Relaxed structures: I4/mmm SnF4(001) on Fm-3m SrF2(111)

5 cells of SnF4(001) on 6 of SrF2(111), with [100] along [10-1]; the film is strained by +4.4% and +0.4% in the plane and −0.4% along its normal. The learned potential PET-MAD placed the film on the substrate, for up to three pairs of terminations. DFT then relaxed up to 6 Å on each side of the interface, with the rest of the substrate held and the rest of the film rigid, and the same atoms of each slab alone.

The interface (172 F, 25 Sn and 36 Sr atoms), relaxed in r2SCAN+rVV10:
233
Lattice="4.0827 0 0 0 21.2145 0 0 0 53.76" pbc="T T F"
F 0.004 0.002 7.211
F 2.046 3.538 7.211
F 0.004 7.074 7.211
F 2.046 10.609 7.211
F 0.004 14.145 7.211
F 2.046 17.681 7.211
Sr 2.043 1.178 8.027
Sr 0.002 4.714 8.027
Sr 2.043 8.249 8.027
Sr 0.002 11.785 8.027
Sr 2.043 15.321 8.027
Sr 0.002 18.857 8.027
F 0.004 2.357 8.865
F 2.045 5.893 8.865
F 0.004 9.428 8.865
F 2.045 12.964 8.865
F 0.004 16.5 8.865
F 2.045 20.036 8.865
F 2.043 1.18 10.503
F 0.001 4.716 10.503
F 2.043 8.252 10.503
F 0.001 11.787 10.503
F 2.043 15.323 10.503
F 0.001 18.859 10.503
Sr 4.081 2.357 11.343
Sr 2.039 5.893 11.343
Sr 4.081 9.429 11.343
Sr 2.039 12.965 11.343
Sr 4.081 16.5 11.343
Sr 2.039 20.036 11.343
F 0 0 12.179
F 2.041 3.536 12.179
F 0 7.071 12.179
F 2.041 10.607 12.179
F 0 14.143 12.179
F 2.041 17.679 12.179
F 0 2.357 13.846
F 2.041 5.893 13.846
F 0 9.429 13.846
F 2.041 12.964 13.846
F 0 16.5 13.846
F 2.041 20.036 13.846
Sr 0 0 14.679
Sr 2.041 3.536 14.679
Sr 0 7.071 14.679
Sr 2.041 10.607 14.679
Sr 0 14.143 14.679
Sr 2.041 17.679 14.679
F 2.041 1.179 15.513
F 0 4.714 15.513
F 2.041 8.25 15.513
F 0 11.786 15.513
F 2.041 15.322 15.513
F 0 18.857 15.513
F 0 0 17.18
F 2.041 3.536 17.18
F 0 7.071 17.18
F 2.041 10.607 17.18
F 0 14.143 17.18
F 2.041 17.679 17.18
Sr 2.041 1.179 18.013
Sr 0 4.714 18.013
Sr 2.041 8.25 18.013
Sr 0 11.786 18.013
Sr 2.041 15.322 18.013
Sr 0 18.857 18.013
F 0 2.357 18.846
F 2.041 5.893 18.846
F 0 9.429 18.846
F 2.041 12.964 18.846
F 0 16.5 18.846
F 2.041 20.036 18.846
F 2.041 1.179 20.513
F 0 4.714 20.513
F 2.041 8.25 20.513
F 0 11.786 20.513
F 2.041 15.322 20.513
F 0 18.857 20.513
Sr 0.002 2.352 21.319
Sr 2.041 5.894 21.316
Sr 0.001 9.435 21.341
Sr 2.038 20.031 21.345
Sr 2.039 12.967 21.365
Sr 0.002 16.499 21.364
F 2.043 3.539 22.137
F 0 7.08 22.154
F 2.043 10.61 22.206
F 4.079 14.139 22.227
F 2.045 17.673 22.209
F 4.079 21.21 22.171
F 4.08 2.364 23.767
F 2.047 5.896 23.767
F 4.081 9.42 23.826
F 2.039 20.046 23.817
F 2.038 12.953 23.872
F 0.002 16.503 23.864
Sr 4.053 0.029 24.637
Sr 2.067 3.548 24.58
Sr 4.067 7.053 24.605
Sr 2.057 10.576 24.689
Sr 4.061 14.134 24.727
Sr 2.064 17.699 24.701
F 0.061 4.699 25.344
F 1.976 1.234 25.379
F 1.998 8.176 25.438
F 0.031 11.736 25.523
F 2.004 15.343 25.53
F 0.05 18.927 25.479
F 3.114 13.574 27.45
F 3.32 0.712 27.498
F 2.829 5.066 27.506
F 3.138 9.418 27.468
F 2.885 17.702 27.463
F 3.072 2.916 29.298
F 3.026 7.195 29.318
F 1.043 9.298 29.322
Sn 3.079 9.318 29.332
F 3.061 11.443 29.322
F 1.043 13.541 29.299
Sn 3.081 13.547 29.319
F 3.042 15.658 29.325
F 0.941 17.785 29.311
Sn 2.991 17.77 29.328
F 3.07 19.877 29.312
F 1.136 0.813 29.351
Sn 3.166 0.793 29.356
F 0.909 5.051 29.37
Sn 2.962 5.054 29.365
F 3.152 0.798 31.24
F 2.98 5.06 31.247
F 3.065 9.303 31.217
F 3.074 13.553 31.205
F 3.009 17.779 31.213
F 1.003 2.923 31.279
F 1.006 7.174 31.276
F 1.032 11.412 31.277
F 1.013 15.65 31.277
F 1.016 19.906 31.279
F 1.015 0.808 33.16
Sn 1.015 2.929 33.16
F 3.056 2.929 33.16
F 1.015 5.051 33.16
Sn 1.015 7.172 33.16
F 3.056 7.172 33.16
F 1.015 9.294 33.16
Sn 1.015 11.415 33.16
F 3.056 11.415 33.16
F 1.015 13.536 33.16
Sn 1.015 15.658 33.16
F 3.056 15.658 33.16
F 1.015 17.779 33.16
Sn 1.015 19.901 33.16
F 3.056 19.901 33.16
F 3.056 0.808 35.056
F 1.015 2.929 35.053
F 3.056 5.051 35.056
F 1.015 7.172 35.053
F 3.056 9.294 35.056
F 1.015 11.415 35.053
F 3.056 13.536 35.056
F 1.015 15.658 35.053
F 3.056 17.779 35.056
F 1.015 19.901 35.053
F 1.015 0.808 36.949
Sn 3.056 0.808 36.949
F 3.056 2.929 36.949
F 1.015 5.051 36.949
Sn 3.056 5.051 36.949
F 3.056 7.172 36.949
F 1.015 9.294 36.949
Sn 3.056 9.294 36.949
F 3.056 11.415 36.949
F 1.015 13.536 36.949
Sn 3.056 13.536 36.949
F 3.056 15.658 36.949
F 1.015 17.779 36.949
Sn 3.056 17.779 36.949
F 3.056 19.901 36.949
F 3.056 0.808 38.843
F 1.015 2.929 38.846
F 3.056 5.051 38.843
F 1.015 7.172 38.846
F 3.056 9.294 38.843
F 1.015 11.415 38.846
F 3.056 13.536 38.843
F 1.015 15.658 38.846
F 3.056 17.779 38.843
F 1.015 19.901 38.846
F 1.015 0.808 40.739
Sn 1.015 2.929 40.739
F 3.056 2.929 40.739
F 1.015 5.051 40.739
Sn 1.015 7.172 40.739
F 3.056 7.172 40.739
F 1.015 9.294 40.739
Sn 1.015 11.415 40.739
F 3.056 11.415 40.739
F 1.015 13.536 40.739
Sn 1.015 15.658 40.739
F 3.056 15.658 40.739
F 1.015 17.779 40.739
Sn 1.015 19.901 40.739
F 3.056 19.901 40.739
F 1.011 2.928 42.624
F 1.011 7.171 42.624
F 1.011 11.414 42.624
F 1.011 15.657 42.624
F 1.011 19.9 42.624
F 3.049 0.808 42.774
F 3.049 5.051 42.774
F 3.049 9.294 42.774
F 3.049 13.537 42.774
F 3.049 17.78 42.774
F 1.009 0.805 44.662
Sn 3.051 0.8 44.659
F 3.047 2.926 44.679
F 1.009 5.048 44.662
Sn 3.051 5.043 44.659
F 3.047 7.169 44.679
F 1.009 9.29 44.662
Sn 3.051 9.286 44.659
F 3.047 11.412 44.679
F 1.009 13.533 44.662
Sn 3.051 13.529 44.659
F 3.047 15.655 44.679
F 1.009 17.776 44.662
Sn 3.051 17.771 44.659
F 3.047 19.898 44.679
F 3.046 0.806 46.533
F 3.046 5.049 46.533
F 3.046 9.292 46.533
F 3.046 13.535 46.533
F 3.046 17.777 46.533

The strained slab of I4/mmm SnF4(001) alone (100 F and 25 Sn atoms), relaxed in r2SCAN+rVV10:
125
Lattice="4.0827 0 0 0 21.2145 0 0 0 33.6" pbc="T T F"
F 3.059 0.814 7.263
F 3.063 5.055 7.262
F 3.063 9.3 7.264
F 3.055 13.542 7.262
F 3.063 17.781 7.265
F 1.015 0.814 9.125
Sn 3.057 0.811 9.131
F 3.06 2.933 9.104
F 1.022 5.055 9.123
Sn 3.063 5.054 9.13
F 3.061 7.176 9.11
F 1.018 9.301 9.129
Sn 3.06 9.297 9.132
F 3.063 11.418 9.108
F 1.013 13.54 9.128
Sn 3.055 13.539 9.13
F 3.058 15.662 9.103
F 1.02 17.783 9.126
Sn 3.061 17.782 9.133
F 3.057 19.905 9.111
F 3.055 0.81 11.015
F 3.062 5.056 11.013
F 3.059 9.298 11.015
F 3.056 13.54 11.013
F 3.057 17.783 11.016
F 1.018 2.933 11.127
F 1.018 7.179 11.127
F 1.018 11.422 11.127
F 1.019 15.662 11.127
F 1.018 19.906 11.127
F 1.022 0.815 13.01
Sn 1.022 2.937 13.01
F 3.063 2.937 13.01
F 1.022 5.058 13.01
Sn 1.022 7.18 13.01
F 3.063 7.18 13.01
F 1.022 9.301 13.01
Sn 1.022 11.423 13.01
F 3.063 11.423 13.01
F 1.022 13.544 13.01
Sn 1.022 15.665 13.01
F 3.063 15.665 13.01
F 1.022 17.787 13.01
Sn 1.022 19.908 13.01
F 3.063 19.908 13.01
F 3.063 0.815 14.906
F 1.022 2.937 14.903
F 3.063 5.058 14.906
F 1.022 7.18 14.903
F 3.063 9.301 14.906
F 1.022 11.423 14.903
F 3.063 13.544 14.906
F 1.022 15.665 14.903
F 3.063 17.787 14.906
F 1.022 19.908 14.903
F 1.022 0.815 16.8
Sn 3.063 0.815 16.8
F 3.063 2.937 16.8
F 1.022 5.058 16.8
Sn 3.063 5.058 16.8
F 3.063 7.18 16.8
F 1.022 9.301 16.8
Sn 3.063 9.301 16.8
F 3.063 11.423 16.8
F 1.022 13.544 16.8
Sn 3.063 13.544 16.8
F 3.063 15.665 16.8
F 1.022 17.787 16.8
Sn 3.063 17.787 16.8
F 3.063 19.908 16.8
F 3.063 0.815 18.693
F 1.022 2.937 18.696
F 3.063 5.058 18.693
F 1.022 7.18 18.696
F 3.063 9.301 18.693
F 1.022 11.423 18.696
F 3.063 13.544 18.693
F 1.022 15.665 18.696
F 3.063 17.787 18.693
F 1.022 19.908 18.696
F 1.022 0.815 20.589
Sn 1.022 2.937 20.589
F 3.063 2.937 20.589
F 1.022 5.058 20.589
Sn 1.022 7.18 20.589
F 3.063 7.18 20.589
F 1.022 9.301 20.589
Sn 1.022 11.423 20.589
F 3.063 11.423 20.589
F 1.022 13.544 20.589
Sn 1.022 15.665 20.589
F 3.063 15.665 20.589
F 1.022 17.787 20.589
Sn 1.022 19.908 20.589
F 3.063 19.908 20.589
F 1.018 2.935 22.474
F 1.018 7.178 22.474
F 1.018 11.421 22.474
F 1.018 15.664 22.474
F 1.018 19.907 22.474
F 3.056 0.816 22.624
F 3.056 5.059 22.624
F 3.056 9.302 22.624
F 3.056 13.544 22.624
F 3.056 17.787 22.624
F 1.016 0.812 24.512
Sn 3.058 0.807 24.509
F 3.054 2.933 24.529
F 1.016 5.055 24.512
Sn 3.058 5.05 24.509
F 3.054 7.176 24.529
F 1.016 9.298 24.512
Sn 3.058 9.293 24.509
F 3.054 11.419 24.529
F 1.016 13.541 24.512
Sn 3.058 13.536 24.509
F 3.054 15.662 24.529
F 1.016 17.784 24.512
Sn 3.058 17.779 24.509
F 3.054 19.905 24.529
F 3.053 0.813 26.383
F 3.053 5.056 26.383
F 3.053 9.299 26.383
F 3.053 13.542 26.383
F 3.053 17.785 26.383
